Relaxed structures: Fm-3m Rb2PbCl6(100) on Cmc21 Si2N2O(110)

1 cell of Rb2PbCl6(100) on 2 of Si2N2O(110), with [01-1] along [1-12]; the film is strained by +2.9% and −4.4% in the plane and +1.5% along its normal. The learned potential PET-MAD placed the film on the substrate, for up to three pairs of terminations. DFT then relaxed up to 6 Å on each side of the interface, with the rest of the substrate held and the rest of the film rigid, and the same atoms of each slab alone.

The interface (30 Cl, 32 N, 16 O, 5 Pb, 10 Rb and 32 Si atoms), relaxed in r2SCAN+rVV10:
125
Lattice="4.8488 5.2174 0 -4.8488 5.2174 0 0 0 60.48" pbc="T T F"
N 0.728 2.258 7.905
N 0.728 7.476 7.905
Si 2.231 2.621 8.322
Si 2.231 7.838 8.322
O -2.034 4.103 8.432
O 2.815 4.103 8.432
N -1.668 6.679 9.064
N 3.181 6.679 9.064
Si 0.028 1.683 9.305
Si 0.028 6.901 9.305
Si -2.423 5.224 9.585
Si 2.426 5.224 9.585
N -4.104 5.407 9.873
N 0.745 5.407 9.873
O 0.22 2.77 10.54
O 0.22 7.987 10.54
Si -0.003 4.314 10.99
N -1.681 4.71 11.049
N 3.168 4.71 11.049
Si -0.003 9.531 10.99
N -4.102 4.506 12.529
N 0.747 4.506 12.529
Si -2.429 4.879 12.593
Si 2.42 4.879 12.593
O -2.17 6.391 13.123
O 2.679 6.391 13.123
N -1.675 3.775 13.684
N 3.174 3.775 13.684
Si -0.001 4.005 14
Si -0.001 9.223 14
Si -2.425 7.545 14.237
Si 2.423 7.545 14.237
N 0.749 2.558 14.554
N 0.749 7.776 14.554
O -4.594 5.16 15.114
O 0.255 5.16 15.114
Si -0.001 1.455 15.649
Si -0.001 6.672 15.649
N -1.675 1.84 15.714
N -1.675 7.058 15.714
N 0.749 1.605 17.191
N 0.749 6.823 17.191
Si -2.425 7.208 17.256
Si 2.423 7.208 17.256
O -2.17 3.503 17.792
O 2.679 3.503 17.792
N -1.675 6.105 18.352
N 3.174 6.105 18.352
Si -0.001 1.118 18.668
Si -0.001 6.335 18.668
Si -2.426 4.658 18.906
Si 2.423 4.658 18.906
N -4.1 4.888 19.222
N 0.749 4.888 19.222
O 0.255 2.272 19.782
O 0.255 7.489 19.782
Si -0.006 3.783 20.318
Si -0.004 9.002 20.313
N -1.677 4.176 20.389
N 3.169 4.152 20.377
N 0.742 3.937 21.867
Si -2.425 4.356 21.935
Si 2.417 4.36 21.914
N 0.744 9.189 21.855
O 2.615 5.915 22.325
O -2.198 5.892 22.432
N -1.673 3.259 23.051
N -1.689 8.503 23.055
Si 0.004 3.426 23.335
Si 0.001 8.709 23.328
Si -2.415 7.008 23.629
Si 2.467 6.965 23.586
N 0.766 7.238 23.828
N 0.755 2.018 23.945
O 0.369 4.596 24.48
O 0.354 9.802 24.484
Si -0.179 6.096 24.579
Si -0.115 0.875 24.897
N 3.126 6.356 24.98
N -1.655 6.523 25.05
Rb 2.477 3.829 26.652
Cl 0.622 0.931 26.903
Cl -1.057 4.262 27.657
Cl 1.43 6.79 28.208
Pb -1.075 2.142 28.903
Cl 1.33 2.537 29.696
Cl 3.943 4.947 29.686
Cl -1.729 2.844 31.274
Rb 1.307 5.127 31.848
Cl -0.998 7.678 31.903
Rb -3.582 5.355 32.06
Cl 1.289 2.53 34.443
Cl 3.806 5.074 34.443
Cl -1.06 5.187 34.445
Pb -1.051 7.74 34.443
Cl 1.456 7.736 34.444
Cl -1.052 2.523 37.046
Rb -3.478 5.135 37.017
Rb 1.37 5.133 37.014
Cl -1.052 7.741 36.983
Pb -1.051 2.523 39.587
Cl 1.456 2.518 39.588
Cl -1.043 5.074 39.587
Cl 3.789 5.187 39.589
Cl 1.289 7.747 39.587
Cl -1.052 2.523 42.128
Rb -3.478 5.133 42.158
Rb 1.371 5.135 42.161
Cl -1.052 7.74 42.19
Cl 1.289 2.53 44.731
Cl 3.806 5.074 44.731
Cl -1.06 5.187 44.733
Pb -1.051 7.74 44.731
Cl 1.456 7.736 44.732
Rb -3.477 5.135 47.336
Rb 1.371 5.127 47.273
Cl -1.054 7.739 47.276
Cl -1.05 2.523 47.398
Pb -1.052 2.518 49.946
Cl 1.469 2.584 49.936
Cl -1.096 5.053 49.878
Cl 3.841 5.198 49.87
Cl 1.272 7.668 49.931
Rb 1.372 5.13 51.981
Cl -1.055 2.513 52.508

The strained slab of Fm-3m Rb2PbCl6(100) alone (30 Cl, 5 Pb and 10 Rb atoms), relaxed in r2SCAN+rVV10:
45
Lattice="4.8488 5.2174 0 -4.8488 5.2174 0 0 0 40.32" pbc="T T F"
Cl -1.063 2.53 7.246
Rb 1.367 5.147 7.765
Pb -1.061 2.537 9.807
Cl 1.463 2.621 9.841
Cl 1.264 7.668 9.847
Cl -1.123 5.076 9.88
Cl 3.85 5.215 9.891
Cl -1.058 2.542 12.358
Rb -3.482 5.154 12.423
Rb 1.365 5.147 12.47
Cl -1.059 7.755 12.476
Cl 1.283 2.547 15.017
Cl 3.8 5.091 15.017
Cl -1.066 5.204 15.018
Pb -1.057 7.757 15.016
Cl 1.449 7.752 15.017
Cl -1.058 2.539 17.619
Rb 1.364 5.149 17.588
Rb -3.484 5.152 17.59
Cl -1.058 7.758 17.557
Pb -1.057 2.539 20.16
Cl 1.449 2.535 20.162
Cl -1.049 5.091 20.161
Cl 3.783 5.204 20.162
Cl 1.283 7.764 20.161
Cl -1.058 2.54 22.701
Rb -3.485 5.149 22.732
Rb 1.365 5.152 22.734
Cl -1.058 7.757 22.763
Cl 1.283 2.547 25.305
Cl 3.8 5.091 25.305
Cl -1.066 5.204 25.307
Pb -1.057 7.757 25.304
Cl 1.449 7.752 25.306
Rb 1.365 5.144 27.847
Cl -1.06 7.756 27.85
Rb -3.483 5.152 27.91
Cl -1.056 2.54 27.971
Cl 3.835 5.215 30.444
Pb -1.058 2.534 30.52
Cl 1.462 2.601 30.51
Cl -1.102 5.07 30.451
Cl 1.266 7.685 30.504
Rb 1.366 5.147 32.555
Cl -1.061 2.53 33.082
